Relaxed structures: F-43m BeS(110) on F-43m GaAs(110)

4 cells of BeS(110) on 3 of GaAs(110), with [1-10] along [1-1-2]; the film is strained by +0.6% and +0.6% in the plane and −0.1% along its normal. The learned potential PET-MAD placed the film on the substrate, for up to three pairs of terminations. DFT then relaxed up to 6 Å on each side of the interface, with the rest of the substrate held and the rest of the film rigid, and the same atoms of each slab alone.

The interface (36 As, 44 Be, 36 Ga and 44 S atoms), relaxed in r2SCAN+rVV10:
160
Lattice="3.9949 5.6497 0 -7.9899 5.6497 0 0 0 56" pbc="T T F"
As -0.008 1.229 6.55
As -4.003 6.878 6.55
As -0.008 6.878 6.55
Ga -2.005 2.421 7.219
Ga -6 8.071 7.219
Ga -2.005 8.071 7.219
Ga -0.001 0.015 8.703
Ga -3.996 5.665 8.703
Ga -0.001 5.665 8.703
As -5.995 4.246 8.803
As -2 4.246 8.803
As 1.995 4.246 8.803
As -0.001 1.387 10.769
Ga -1.998 2.811 10.801
As -3.996 7.037 10.769
As -0.001 7.037 10.769
Ga -5.993 8.46 10.801
Ga -1.998 8.46 10.801
Ga 0 0 12.783
As -5.992 4.237 12.783
As -1.998 4.237 12.783
As 1.998 4.237 12.783
Ga -3.995 5.65 12.783
Ga 0 5.65 12.783
As 0 1.412 14.78
Ga -1.998 2.825 14.78
Ga 1.998 2.825 14.78
As -3.995 7.062 14.78
As 0 7.062 14.78
Ga -1.998 8.475 14.78
Ga 0 0 16.777
As -5.992 4.237 16.777
As -1.998 4.237 16.777
As 1.998 4.237 16.777
Ga -3.995 5.65 16.777
Ga 0 5.65 16.777
As 0 1.412 18.775
Ga -1.998 2.825 18.775
Ga 1.998 2.825 18.775
As -3.995 7.062 18.775
As 0 7.062 18.775
Ga -1.998 8.475 18.775
Ga 0 0 20.772
As -5.992 4.237 20.772
As -1.998 4.237 20.772
As 1.998 4.237 20.772
Ga -3.995 5.65 20.772
Ga 0 5.65 20.772
As 0 1.412 22.77
Ga -1.998 2.825 22.77
Ga 1.998 2.825 22.77
As -3.995 7.062 22.77
As 0 7.062 22.77
Ga -1.998 8.475 22.77
Ga -3.995 11.288 24.743
As -2.003 4.216 24.792
As 1.995 4.22 24.777
Ga -3.994 5.643 24.754
Ga -0.005 5.644 24.756
As -1.997 9.866 24.786
As -0.002 1.444 26.725
Ga -2.002 2.847 26.849
Ga 2.006 2.844 26.819
As -3.99 7.069 26.761
As -0.009 7.073 26.768
Ga -2.003 8.509 26.849
Ga 0 5.234 28.343
Ga -4.001 10.924 28.293
Ga -3.999 5.259 28.37
As -2.001 4.04 29.014
As 2.017 4.053 28.954
As -2.025 9.732 28.994
S 0.846 2.801 32.174
S -3.146 5.64 32.163
S 2.855 5.638 32.162
S -1.12 8.437 32.185
Be -3.337 3.663 32.593
Be -7.357 6.495 32.632
Be -1.363 6.486 32.634
Be -5.359 9.316 32.594
Be -0.101 3.474 33.909
Be -4.101 6.316 33.9
Be 1.895 6.314 33.9
S -4.097 8.431 33.946
Be -2.095 9.128 33.901
S -2.095 2.779 33.956
S -6.091 5.596 33.955
S -0.097 5.592 33.96
S 0.891 2.781 35.671
Be -3.106 3.489 35.684
S -3.108 5.611 35.664
S 2.885 5.609 35.665
Be -7.098 6.311 35.686
Be -1.107 6.312 35.687
S -1.11 8.432 35.67
Be -5.1 9.138 35.683
S -2.099 2.778 37.386
Be -0.105 3.485 37.386
S -6.094 5.603 37.386
S -0.102 5.603 37.386
Be -4.1 6.31 37.386
Be 1.892 6.31 37.386
S -4.097 8.428 37.386
Be -2.103 9.135 37.386
S 0.897 2.778 39.104
Be -3.101 3.485 39.104
S -3.098 5.603 39.104
S 2.894 5.603 39.104
Be -7.096 6.31 39.104
Be -1.104 6.31 39.104
S -1.101 8.428 39.104
Be -5.099 9.135 39.104
S -2.099 2.778 40.822
Be -0.105 3.485 40.822
S -6.094 5.603 40.822
S -0.102 5.603 40.822
Be -4.1 6.31 40.822
Be 1.892 6.31 40.822
S -4.097 8.428 40.822
Be -2.103 9.135 40.822
S 0.897 2.778 42.54
Be -3.101 3.485 42.54
S -3.098 5.603 42.54
S 2.894 5.603 42.54
Be -7.096 6.31 42.54
Be -1.104 6.31 42.54
S -1.101 8.428 42.54
Be -5.099 9.135 42.54
S -2.099 2.778 44.258
Be -0.105 3.485 44.258
S -6.094 5.603 44.258
S -0.102 5.603 44.258
Be -4.1 6.31 44.258
Be 1.892 6.31 44.258
S -4.097 8.428 44.258
Be -2.103 9.135 44.258
Be -3.104 3.488 45.948
Be -7.099 6.313 45.948
Be -1.107 6.313 45.948
Be -5.102 9.138 45.948
S 0.891 2.781 45.976
S -3.103 5.606 45.976
S 2.889 5.606 45.976
S -1.106 8.431 45.976
S -2.095 2.777 47.674
Be -0.103 3.487 47.727
S -6.089 5.602 47.674
S -0.097 5.602 47.674
Be -4.098 6.312 47.727
Be 1.895 6.312 47.727
S -4.092 8.427 47.674
Be -2.1 9.137 47.727
Be -3.379 3.685 48.98
Be -7.374 6.51 48.98
Be -1.382 6.51 48.98
Be -5.377 9.335 48.98
S 0.853 2.811 49.467
S -3.142 5.635 49.467
S 2.85 5.635 49.467
S -1.144 8.46 49.467

The strained slab of F-43m BeS(110) alone (44 Be and 44 S atoms), relaxed in r2SCAN+rVV10:
88
Lattice="3.9949 5.6497 0 -7.9899 5.6497 0 0 0 30.72" pbc="T T F"
S 0.86 2.805 6.704
S -3.135 5.63 6.705
S 2.858 5.63 6.704
S -1.137 8.454 6.705
Be -3.362 3.672 7.17
Be -7.357 6.497 7.17
Be -1.364 6.497 7.17
Be -5.36 9.322 7.17
Be -0.101 3.484 8.438
Be -4.096 6.309 8.438
Be 1.897 6.309 8.438
Be -2.098 9.134 8.438
S -2.096 2.776 8.498
S -6.091 5.601 8.498
S -0.098 5.601 8.498
S -4.093 8.425 8.498
S 0.89 2.783 10.205
Be -3.102 3.488 10.228
S -3.105 5.608 10.205
S 2.887 5.608 10.205
Be -7.097 6.312 10.228
Be -1.105 6.312 10.227
S -1.108 8.433 10.205
Be -5.1 9.137 10.227
S -2.098 2.777 11.924
Be -0.103 3.484 11.924
S -6.092 5.602 11.924
S -0.1 5.602 11.924
Be -4.098 6.309 11.924
Be 1.894 6.309 11.924
S -4.095 8.427 11.924
Be -2.101 9.134 11.924
S 0.899 2.777 13.642
Be -3.099 3.484 13.642
S -3.096 5.602 13.642
S 2.896 5.602 13.642
Be -7.094 6.309 13.642
Be -1.102 6.309 13.642
S -1.099 8.427 13.642
Be -5.097 9.134 13.642
S -2.098 2.777 15.36
Be -0.103 3.484 15.36
S -6.092 5.602 15.36
S -0.1 5.602 15.36
Be -4.098 6.309 15.36
Be 1.894 6.309 15.36
S -4.095 8.427 15.36
Be -2.101 9.134 15.36
S 0.899 2.777 17.078
Be -3.099 3.484 17.078
S -3.096 5.602 17.078
S 2.896 5.602 17.078
Be -7.094 6.309 17.078
Be -1.102 6.309 17.078
S -1.099 8.427 17.078
Be -5.097 9.134 17.078
S -2.098 2.777 18.796
Be -0.103 3.484 18.796
S -6.092 5.602 18.796
S -0.1 5.602 18.796
Be -4.098 6.309 18.796
Be 1.894 6.309 18.796
S -4.095 8.427 18.796
Be -2.101 9.134 18.796
S 0.893 2.781 20.514
Be -3.102 3.487 20.486
S -3.102 5.606 20.514
S 2.891 5.605 20.514
Be -7.097 6.312 20.486
Be -1.105 6.312 20.486
S -1.104 8.43 20.514
Be -5.1 9.137 20.486
S -2.093 2.777 22.212
S -6.088 5.602 22.212
S -0.095 5.602 22.212
S -4.09 8.426 22.212
Be -0.101 3.487 22.265
Be -4.096 6.312 22.265
Be 1.897 6.312 22.265
Be -2.098 9.136 22.265
Be -3.378 3.685 23.518
Be -7.373 6.509 23.518
Be -1.38 6.509 23.518
Be -5.375 9.334 23.518
S 0.855 2.81 24.005
S -3.14 5.635 24.005
S 2.852 5.635 24.005
S -1.143 8.46 24.005
